Relaxed structures from a DFT study of these cases:
- tetrakis(ethylmethylamido)hafnium adsorbed on amorphous MoO3 with 4.1 OH per nm² (a model of molybdenum's native oxide)
- the reaction O-H* + Hf(NEtMe)4 → O-Hf(NEtMe)3* + HNEtMe (Hf(NEtMe)4 = tetrakis(ethylmethylamido)hafnium) on amorphous MoO3 with 4.1 OH per nm² (a model of molybdenum's native oxide)

They can include metastable forms and reference structures, such as a clean host or a free molecule. Learned potentials proposed many of the starting structures, and made any amorphous part.

A slab (C12H38HfMo24N4O75, net moment 2 μB), relaxed in r2SCAN+rVV10 with the first 43 atoms held:
154
Lattice="13 0 0 -6.5 11.2583 0 0 0 35" pbc="T T F"
O -2.15 4.494 6
O -0.95 9.185 7.228
O 8.567 1.091 7.396
Mo -2.117 4.834 7.626
O -1.539 6.527 7.747
O 6.435 5.624 7.984
O 9.152 5.327 8.115
O -0.499 4.086 8.322
O 10.257 3.019 8.43
O 5.812 8.746 8.506
O 2.169 2.164 8.592
O 3.189 4.625 8.637
Mo -1.074 8.255 8.609
O 0.763 7.199 8.722
Mo 8.962 1.84 8.828
O 2.924 8.847 8.979
O 7.749 3.328 9.081
Mo 7.602 5.463 9.164
O -2.623 8.65 9.317
O 4.824 2.537 9.488
Mo 2.947 3.269 9.6
O 0.022 9.267 9.84
O 9.829 0.616 9.915
O -0.38 1.605 9.936
O 7.693 7.056 9.885
Mo 1.635 8.255 9.87
Mo -0.29 3.282 9.985
O -5.095 9.765 10.029
O 7.378 1.193 10.089
Mo 6.277 8.704 10.109
O -2.503 11.09 10.23
Mo 6.331 2.698 10.397
O 1.331 3.843 10.587
O 6.424 4.612 10.554
O -1.199 6.78 10.633
O 5.244 7.024 10.683
O 5.21 9.742 10.908
Mo -3.538 9.984 10.949
O 9.081 5.018 10.977
O -1.529 3.874 11.064
O 2.178 7.141 11.236
O 3.85 4.557 11.278
O 2.118 9.838 11.312
O 3.032 2.059 11.437
Mo 9.037 0.249 11.629
O 9.099 2.443 11.696
Mo 4.894 5.773 11.895
O -2.714 8.578 11.986
O 6.002 2.443 12.058
Mo 9.68 4.038 12.271
Mo -1.509 7.225 12.257
O -4.096 10.897 12.341
O 7.132 8.307 12.413
O 10.332 0.179 12.68
O 0.151 7.773 12.752
O 7.576 0.516 12.885
O -2.118 5.717 12.925
O 0.848 1.979 13.028
Mo 2.781 1.702 13.121
O 6.101 5.146 13.082
O 3.9 6.696 13.085
Mo 1.981 7.201 13.216
O 4.561 0.815 13.491
O 11.11 3.042 13.503
O 8.615 4.373 13.614
O 3.257 3.131 13.866
Mo 6.265 1.158 13.966
O 1.507 5.826 14.067
Mo -0.503 2.237 14.247
Mo 7.133 8.378 14.151
O 2.274 8.484 14.315
O -1.878 7.899 14.455
O 6.57 2.773 14.639
O -4.422 9.145 14.811
O 5.731 9.217 14.769
O 2.276 0.727 14.922
Mo 6.741 4.758 14.892
O 7.253 6.699 14.886
O 12.057 0.689 14.962
H 3.044 9.714 15.035
O 6.388 0.128 15.337
O 0.098 3.251 15.481
O 3.389 10.429 15.633
H -1.45 10.703 15.713
H -0.854 4.587 15.825
O 5.37 4.903 15.819
H 8.54 6.765 15.928
O -2.306 10.234 15.949
O -1.594 5.22 16.004
Mo -2.409 8.259 16.051
O 8.106 4.486 16.259
O -3.591 6.728 16.403
H 1.881 7.434 16.412
Mo -4.217 10.996 16.402
O 10.291 2.805 16.546
Mo 5.022 10.572 16.452
O -5.959 10.683 16.694
Mo 9.854 4.562 16.796
O -1.107 7.905 17.04
H 10.639 2.03 17.066
H 0.997 9.38 17.187
H 2.907 6.407 17.44
C 2.103 7.146 17.446
O -3.79 9.18 17.386
O 11.163 0.578 17.547
O 4.987 9.147 17.487
O 2.726 0.808 17.614
H 6.726 7.767 17.61
H -4.542 8.648 17.677
H 6.922 6.028 17.75
H 1.188 6.684 17.841
N 2.469 8.31 18.209
C 1.496 9.385 18.162
H 2.023 10.341 18.248
C 6.861 6.954 18.328
O 9.887 4.792 18.456
H 7.83 7.068 18.845
H 6.619 4.236 18.876
H 4.865 4.343 19.023
H -0.051 8.3 19.229
H 7.283 9.683 19.238
H -0.297 10.044 19.16
N 5.764 6.936 19.276
C 0.455 9.263 19.278
Hf 4.31 8.368 19.398
C 5.804 4.439 19.572
H 2.966 5.684 19.662
H 10.32 0.639 20.104
H 12.672 0.398 20.242
C 5.926 5.821 20.212
H 5.832 3.666 20.343
H 0.918 9.364 20.261
C 7.293 9.83 20.32
N 4.838 10.058 20.378
H 2.771 10.499 20.357
H 1.464 6.146 20.483
C 2.559 6.11 20.581
H -4.772 10.328 20.576
H 6.911 5.902 20.699
C 6.104 10.673 20.731
C 3.726 10.951 20.651
N 3.114 7.423 20.839
H 7.273 8.848 20.799
H 5.181 5.923 21.003
H 2.79 5.407 21.392
H 3.646 11.183 21.724
H 6.133 10.866 21.816
C 2.708 7.941 22.135
H 2.753 9.032 22.121
H 1.664 7.663 22.339
H 4.635 7.765 23.096
H 3.602 6.346 23.321
C 3.608 7.435 23.263
H 3.27 7.826 24.225

A slab (C9H29HfMo24N3O75), relaxed in r2SCAN+rVV10 with the first 43 atoms held:
141
Lattice="13 0 0 -6.5 11.2583 0 0 0 35" pbc="T T F"
O -2.15 4.494 6
O -0.95 9.185 7.228
O 8.567 1.091 7.396
Mo -2.117 4.834 7.626
O -1.539 6.527 7.747
O 6.435 5.624 7.984
O 9.152 5.327 8.115
O -0.499 4.086 8.322
O 10.257 3.019 8.43
O 5.812 8.746 8.506
O 2.169 2.164 8.592
O 3.189 4.625 8.637
Mo -1.074 8.255 8.609
O 0.763 7.199 8.722
Mo 8.962 1.84 8.828
O 2.924 8.847 8.979
O 7.749 3.328 9.081
Mo 7.602 5.463 9.164
O -2.623 8.65 9.317
O 4.824 2.537 9.488
Mo 2.947 3.269 9.6
O 0.022 9.267 9.84
O 9.829 0.616 9.915
O -0.38 1.605 9.936
O 7.693 7.056 9.885
Mo 1.635 8.255 9.87
Mo -0.29 3.282 9.985
O -5.095 9.765 10.029
O 7.378 1.193 10.089
Mo 6.277 8.704 10.109
O -2.503 11.09 10.23
Mo 6.331 2.698 10.397
O 1.331 3.843 10.587
O 6.424 4.612 10.554
O -1.199 6.78 10.633
O 5.244 7.024 10.683
O 5.21 9.742 10.908
Mo -3.538 9.984 10.949
O 9.081 5.018 10.977
O -1.529 3.874 11.064
O 2.178 7.141 11.236
O 3.85 4.557 11.278
O 2.118 9.838 11.312
O 3.041 2.062 11.472
Mo 9.033 0.249 11.624
O 9.09 2.449 11.699
Mo 4.911 5.761 11.885
O -2.707 8.59 11.98
O 5.989 2.46 12.06
Mo 9.682 4.039 12.272
Mo -1.513 7.224 12.264
O 7.092 8.266 12.332
O -4.086 10.904 12.341
O 10.341 0.188 12.655
O 0.154 7.726 12.783
O 7.568 0.529 12.865
O -2.125 5.723 12.925
O 0.851 2.033 13.025
O 6.133 5.127 13.076
O 3.912 6.665 13.079
Mo 2.756 1.678 13.151
Mo 1.949 7.046 13.214
O 11.112 3.094 13.494
O 4.61 0.751 13.554
O 8.625 4.393 13.619
O 1.48 5.551 13.828
O 3.318 3.058 13.935
Mo 6.308 1.211 13.983
Mo 7.041 8.383 14.066
Mo -0.526 2.245 14.242
O -1.939 7.915 14.464
O 2.186 8.15 14.504
O 6.586 2.896 14.622
O 5.601 9.225 14.64
O -4.58 9.259 14.659
H -2.192 10.66 14.74
O 7.19 6.725 14.796
O 2.195 0.677 14.864
O 11.946 0.7 14.867
Mo 6.799 4.803 14.89
H 2.793 9.475 15.054
O 6.583 0.295 15.362
O 3.264 10.307 15.366
O 0.05 3.188 15.544
O -2.398 10.348 15.642
O 5.368 4.98 15.728
H -0.818 4.642 15.878
O -1.522 5.292 16.111
Mo -2.372 8.372 16.082
O 8.036 4.649 16.235
Mo 4.848 10.408 16.247
Mo -4.358 10.852 16.321
O 10.203 2.902 16.478
O -6.104 10.627 16.542
H 1.762 4.551 16.635
O -3.486 6.795 16.566
H 3.284 3.678 16.654
Mo 9.905 4.564 16.804
H 8.683 7.083 16.966
O -0.995 8.244 17.023
H 10.72 1.427 17.068
H 3.259 5.371 17.142
C 2.693 4.433 17.196
O -3.795 9.266 17.158
O 4.836 9.084 17.268
O 10.967 0.521 17.404
O 2.544 0.777 17.574
H 6.835 2.874 17.818
H 6.098 0.418 18.011
H 0.468 5.928 17.955
H 5.271 4.817 18.21
O 9.9 4.691 18.482
N 2.473 4.021 18.577
C 6.332 3.019 18.788
H -0.218 4.564 18.85
C 5.58 0.73 18.926
N 5.185 2.137 18.878
Hf 3.18 2.186 18.937
H 6.865 5.097 18.924
C 0.439 5.434 18.927
H 4.704 0.071 19.033
C 5.967 4.478 18.976
H 0.475 2.35 19.347
H 0.572 0.573 19.361
C 1.829 5.028 19.404
H 2.471 5.922 19.444
H 7.068 2.724 19.551
H -0.013 6.134 19.632
H 6.235 0.527 19.783
C 0.371 1.455 19.974
H 5.501 4.636 19.952
H -0.676 1.41 20.272
H 1.771 4.635 20.424
N 2.682 1.688 20.829
C 1.283 1.506 21.191
H 4.602 1.681 21.674
H 1.173 0.572 21.763
H 0.962 2.317 21.864
C 3.562 1.538 21.971
H 3.466 0.541 22.422
H 3.33 2.274 22.753

A slab (C9H29HfMo24N3O75), relaxed in r2SCAN+rVV10 with the first 43 atoms held:
141
Lattice="13 0 0 -6.5 11.2583 0 0 0 35" pbc="T T F"
O -2.15 4.494 6
O -0.95 9.185 7.228
O 8.567 1.091 7.396
Mo -2.117 4.834 7.626
O -1.539 6.527 7.747
O 6.435 5.624 7.984
O 9.152 5.327 8.115
O -0.499 4.086 8.322
O 10.257 3.019 8.43
O 5.812 8.746 8.506
O 2.169 2.164 8.592
O 3.189 4.625 8.637
Mo -1.074 8.255 8.609
O 0.763 7.199 8.722
Mo 8.962 1.84 8.828
O 2.924 8.847 8.979
O 7.749 3.328 9.081
Mo 7.602 5.463 9.164
O -2.623 8.65 9.317
O 4.824 2.537 9.488
Mo 2.947 3.269 9.6
O 0.022 9.267 9.84
O 9.829 0.616 9.915
O -0.38 1.605 9.936
O 7.693 7.056 9.885
Mo 1.635 8.255 9.87
Mo -0.29 3.282 9.985
O -5.095 9.765 10.029
O 7.378 1.193 10.089
Mo 6.277 8.704 10.109
O -2.503 11.09 10.23
Mo 6.331 2.698 10.397
O 1.331 3.843 10.587
O 6.424 4.612 10.554
O -1.199 6.78 10.633
O 5.244 7.024 10.683
O 5.21 9.742 10.908
Mo -3.538 9.984 10.949
O 9.081 5.018 10.977
O -1.529 3.874 11.064
O 2.178 7.141 11.236
O 3.85 4.557 11.278
O 2.118 9.838 11.312
O 3.042 2.063 11.474
Mo 9.034 0.249 11.624
O 9.092 2.449 11.699
Mo 4.91 5.761 11.884
O -2.708 8.59 11.981
O 5.99 2.46 12.06
Mo 9.682 4.04 12.272
Mo -1.513 7.223 12.264
O 7.088 8.262 12.331
O -4.087 10.904 12.341
O 10.342 0.187 12.656
O 0.154 7.725 12.781
O 7.57 0.531 12.865
O -2.125 5.721 12.923
O 0.852 2.031 13.028
O 6.134 5.127 13.076
O 3.913 6.666 13.079
Mo 2.757 1.677 13.152
Mo 1.949 7.049 13.213
O 11.113 3.094 13.494
O 4.611 0.747 13.551
O 8.624 4.391 13.619
O 1.482 5.555 13.833
O 3.32 3.055 13.937
Mo 6.307 1.21 13.982
Mo 7.039 8.382 14.064
Mo -0.525 2.248 14.244
O -1.935 7.908 14.462
O 2.188 8.157 14.5
O 6.579 2.896 14.624
O 5.6 9.225 14.64
O -4.581 9.259 14.653
H -2.186 10.645 14.738
O 7.191 6.725 14.797
O 2.201 0.672 14.866
O 11.949 0.703 14.872
Mo 6.795 4.802 14.89
H 2.795 9.479 15.054
O 6.585 0.294 15.361
O 3.267 10.31 15.369
O 0.055 3.194 15.542
O -2.393 10.334 15.639
O 5.364 4.986 15.727
H -0.814 4.642 15.883
O -1.522 5.288 16.113
Mo -2.369 8.358 16.081
O 8.032 4.645 16.233
Mo 4.85 10.408 16.249
Mo -4.355 10.84 16.316
O 10.202 2.896 16.466
O -6.1 10.622 16.542
O -3.487 6.782 16.559
H 1.842 4.453 16.697
H 3.391 3.629 16.758
Mo 9.903 4.558 16.799
H 8.674 7.069 16.942
O -0.995 8.23 17.025
H 10.724 1.425 17.069
O -3.794 9.25 17.15
C 2.758 4.358 17.288
H 3.297 5.313 17.263
O 4.838 9.084 17.27
O 10.972 0.521 17.408
O 2.558 0.751 17.578
H 6.876 2.771 17.76
H 6.119 0.319 17.943
H 0.479 5.8 17.989
H 5.349 4.726 18.217
O 9.896 4.676 18.477
C 6.403 2.907 18.746
N 2.505 3.92 18.656
H -0.198 4.375 18.787
C 5.631 0.624 18.877
N 5.251 2.036 18.86
H 6.957 4.978 18.908
C 0.417 5.265 18.937
Hf 3.248 2.092 18.975
C 6.055 4.367 18.965
H -1.75 11.231 18.998
H 0.63 0.486 19.39
H 0.527 2.258 19.498
H 7.159 2.596 19.483
C 1.795 4.89 19.473
H 2.405 5.802 19.564
H -0.1 5.916 19.644
H 6.305 0.399 19.713
H 5.609 4.511 19.952
C 0.447 1.324 20.067
H -0.589 1.253 20.399
H 1.701 4.472 20.48
N 2.787 1.511 20.855
C 1.402 1.299 21.252
H 4.733 1.46 21.636
H 1.314 0.329 21.764
C 3.705 1.289 21.956
H 1.103 2.062 21.988
H 3.627 0.263 22.34
H 3.494 1.968 22.793

A slab (C12H38HfMo24N4O75), relaxed in r2SCAN+rVV10 with the first 43 atoms held:
154
Lattice="13 0 0 -6.5 11.2583 0 0 0 35" pbc="T T F"
O -2.151 4.494 6
O -0.95 9.185 7.228
O 8.567 1.091 7.396
Mo -2.117 4.834 7.626
O -1.539 6.527 7.747
O 6.435 5.624 7.984
O 9.152 5.327 8.115
O -0.499 4.087 8.322
O 10.257 3.019 8.429
O 5.813 8.746 8.506
O 2.169 2.164 8.592
O 3.189 4.625 8.637
Mo -1.074 8.255 8.609
O 0.763 7.199 8.722
Mo 8.963 1.84 8.828
O 2.924 8.847 8.979
O 7.749 3.328 9.081
Mo 7.602 5.463 9.164
O -2.623 8.65 9.317
O 4.824 2.537 9.488
Mo 2.947 3.269 9.6
O 0.022 9.267 9.84
O 9.829 0.616 9.915
O -0.38 1.605 9.936
O 7.693 7.056 9.885
Mo 1.635 8.255 9.87
Mo -0.291 3.282 9.985
O -5.095 9.765 10.029
O 7.378 1.193 10.089
Mo 6.277 8.704 10.109
O -2.503 11.09 10.23
Mo 6.331 2.698 10.397
O 1.331 3.843 10.587
O 6.424 4.612 10.554
O -1.199 6.78 10.633
O 5.244 7.024 10.683
O 5.21 9.742 10.908
Mo -3.538 9.984 10.949
O 9.081 5.018 10.977
O -1.529 3.874 11.064
O 2.178 7.141 11.236
O 3.85 4.557 11.278
O 2.118 9.838 11.312
O 3.046 2.054 11.436
Mo 9.022 0.251 11.624
O 9.085 2.451 11.682
Mo 4.911 5.759 11.889
O -2.702 8.596 11.981
O 5.966 2.432 12.052
Mo 9.682 4.033 12.264
Mo -1.505 7.23 12.259
O 7.179 8.31 12.384
O -4.086 10.9 12.351
O 10.332 0.201 12.656
O 0.156 7.723 12.778
O 7.56 0.53 12.858
O -2.134 5.741 12.939
O 0.834 1.981 12.995
Mo 2.762 1.687 13.109
O 6.127 5.17 13.096
O 3.892 6.659 13.092
Mo 1.952 7.01 13.213
O 11.095 3.05 13.497
O 4.527 0.759 13.628
O 8.613 4.371 13.6
O 1.442 5.501 13.762
O 3.265 3.096 13.878
Mo 6.285 1.176 13.991
Mo 7.103 8.389 14.117
Mo -0.542 2.183 14.217
O -1.901 8.031 14.469
O 6.576 2.826 14.632
O 2.143 8.075 14.551
O 5.648 9.22 14.659
O -4.518 9.215 14.834
O 11.936 0.644 14.887
O 2.098 0.743 14.893
Mo 6.802 4.765 14.892
O 7.254 6.736 14.856
H -2.229 10.767 14.958
H 2.755 9.378 15.051
O 6.546 0.2 15.339
O 3.234 10.222 15.345
O 0.034 3.137 15.506
H -0.874 4.62 15.771
O 5.426 4.94 15.809
O -2.475 10.412 15.838
O -1.571 5.266 16.02
H 8.577 6.862 15.968
H 1.861 4.399 16.124
Mo -2.441 8.396 16.062
O 8.14 4.598 16.221
Mo 4.8 10.373 16.236
Mo -4.427 11.039 16.377
H 3.133 3.245 16.527
O -3.576 6.89 16.468
O -6.127 10.654 16.648
O 10.279 2.855 16.699
Mo 9.914 4.536 16.848
C 2.63 4.154 16.864
H 3.37 4.958 16.851
H 10.668 1.403 17.13
O -1.135 8.154 17.074
O 4.84 9.038 17.249
H 4.772 1.951 17.277
H 7.213 2.186 17.301
O 10.876 0.452 17.402
O -3.811 9.367 17.429
O 2.423 0.97 17.578
H 2.274 6.751 17.673
H -4.502 8.81 17.804
H 0.368 5.166 17.866
H 5.526 0.526 17.981
C 5.325 1.596 18.152
C 6.653 2.346 18.225
N 2.063 3.977 18.182
H 6.487 3.419 18.346
O 9.929 4.869 18.502
C 1.203 5.079 18.578
H -0.668 2.668 18.652
C 1.923 6.426 18.653
H 1.234 7.187 19.023
H 7.274 1.994 19.051
N 4.486 1.755 19.329
Hf 2.491 2.335 19.349
H 2.781 6.366 19.327
H 0.776 4.853 19.558
H 12.098 0.371 19.689
C -0.986 2.512 19.687
H 10.923 2.507 19.702
H -5.501 10.278 19.79
N 1.005 1.112 20.079
C -0.43 1.209 20.224
H -3.928 10.96 20.226
H 5.408 0.132 20.322
H -0.659 3.372 20.276
C -5.008 11.047 20.406
C 5.061 1.159 20.514
H 4.512 4.293 20.467
H 5.922 1.729 20.887
N 2.72 3.432 21.126
H 4.329 1.135 21.326
H 12.287 1.086 21.285
C 3.896 4.238 21.366
H -5.188 10.785 21.459
H 3.618 5.258 21.666
H 0.822 3.12 21.916
H 4.525 3.827 22.17
C 1.814 3.424 22.258
H 1.728 4.441 22.668
H 2.27 1.443 22.992
C 2.25 2.466 23.37
H 3.244 2.715 23.745
H 1.551 2.51 24.207

A slab (C12H38HfMo24N4O75, net moment 2 μB), relaxed in r2SCAN+rVV10 with the first 43 atoms held:
154
Lattice="13 0 0 -6.5 11.2583 0 0 0 35" pbc="T T F"
O -2.151 4.494 6
O -0.95 9.185 7.228
O 8.567 1.091 7.396
Mo -2.117 4.834 7.626
O -1.539 6.527 7.747
O 6.435 5.624 7.984
O 9.152 5.327 8.115
O -0.499 4.087 8.322
O 10.257 3.019 8.429
O 5.813 8.746 8.506
O 2.169 2.164 8.592
O 3.189 4.625 8.637
Mo -1.074 8.255 8.609
O 0.763 7.199 8.722
Mo 8.963 1.84 8.828
O 2.924 8.847 8.979
O 7.749 3.328 9.081
Mo 7.602 5.463 9.164
O -2.623 8.65 9.317
O 4.824 2.537 9.488
Mo 2.947 3.269 9.6
O 0.022 9.267 9.84
O 9.829 0.616 9.915
O -0.38 1.605 9.936
O 7.693 7.056 9.885
Mo 1.635 8.255 9.87
Mo -0.291 3.282 9.985
O -5.095 9.765 10.029
O 7.378 1.193 10.089
Mo 6.277 8.704 10.109
O -2.503 11.09 10.23
Mo 6.331 2.698 10.397
O 1.331 3.843 10.587
O 6.424 4.612 10.554
O -1.199 6.78 10.633
O 5.244 7.024 10.683
O 5.21 9.742 10.908
Mo -3.538 9.984 10.949
O 9.081 5.018 10.977
O -1.529 3.874 11.064
O 2.178 7.141 11.236
O 3.85 4.557 11.278
O 2.118 9.838 11.312
O 3.051 2.056 11.442
Mo 9.024 0.25 11.625
O 9.094 2.451 11.682
Mo 4.906 5.764 11.893
O -2.705 8.596 11.978
O 5.965 2.43 12.051
Mo 9.682 4.035 12.264
Mo -1.507 7.232 12.258
O 7.192 8.308 12.386
O -4.086 10.898 12.353
O 10.335 0.202 12.657
O 0.155 7.724 12.779
O 7.561 0.531 12.851
O -2.135 5.746 12.939
O 0.823 1.959 12.97
Mo 2.759 1.686 13.11
O 6.125 5.179 13.075
O 3.887 6.667 13.097
Mo 1.951 7.017 13.215
O 11.109 3.062 13.501
O 4.511 0.778 13.643
O 8.61 4.373 13.598
O 1.445 5.515 13.785
O 3.222 3.105 13.888
Mo 6.288 1.166 13.997
Mo 7.1 8.394 14.117
Mo -0.525 2.192 14.212
O -1.918 8.054 14.468
O 2.136 8.092 14.546
O 5.636 9.231 14.631
O 6.603 2.785 14.651
O -4.532 9.236 14.841
O 11.941 0.665 14.907
O 2.064 0.756 14.903
Mo 6.818 4.777 14.895
O 7.256 6.752 14.874
H 2.727 9.403 15.016
H -2.261 10.802 14.958
O 6.54 0.156 15.322
O 3.208 10.251 15.3
O 0.101 3.17 15.462
H -0.905 4.668 15.633
O 5.42 4.916 15.785
O -2.508 10.441 15.837
O -1.601 5.286 15.938
H 8.578 6.875 15.995
H 2.353 4.23 16.131
Mo -2.455 8.421 16.062
O 8.182 4.578 16.245
Mo 4.768 10.37 16.203
Mo -4.458 11.045 16.382
O -3.575 6.924 16.493
O 6.853 10.635 16.643
O 10.353 2.836 16.693
Mo 9.941 4.509 16.833
H 3.633 3.295 16.925
H 10.678 1.392 17.119
C 2.917 4.109 17.066
O -1.14 8.199 17.068
H 7.202 1.996 17.207
H 3.488 5.028 17.227
O 4.79 9.019 17.195
H 4.825 1.386 17.313
H 1.743 6.541 17.266
O 10.856 0.429 17.391
O -3.821 9.392 17.44
H 0.221 4.613 17.546
O 2.374 0.976 17.601
H -4.505 8.826 17.815
H 6.296 3.296 17.992
C 6.622 2.257 18.094
C 5.425 1.322 18.225
N 2.033 3.834 18.171
H 5.777 0.28 18.275
C 0.964 4.8 18.332
C 1.401 6.26 18.262
O 10.001 4.863 18.485
H 0.548 6.894 18.501
H -0.268 2.148 18.651
H 7.292 2.191 18.953
H 2.202 6.462 18.977
H 0.468 4.613 19.285
N 4.562 1.603 19.367
Hf 2.622 2.198 19.403
H 11.254 1.959 19.574
C -0.668 2.082 19.67
H 4.874 4.224 20.019
H 6.128 11.235 19.97
H -0.496 3.032 20.178
C -0.058 0.925 20.436
N 1.393 0.98 20.48
C 5.214 1.347 20.639
H 3.939 5.632 20.57
H 5.563 0.307 20.709
H 6.08 2.001 20.804
N 2.985 3.764 20.793
C 4.178 4.581 20.778
H -4.914 10.161 20.82
C -4.569 11.121 21.233
H -3.478 11.111 21.207
H -0.464 0.909 21.461
H 4.525 1.528 21.471
H 1.021 3.857 21.486
C 2.018 4.197 21.783
H 4.69 4.555 21.75
H 1.987 5.295 21.83
H -4.884 11.151 22.287
H 2.291 2.532 23.129
C 2.323 3.622 23.167
H 3.311 3.928 23.515
H 1.585 3.966 23.893
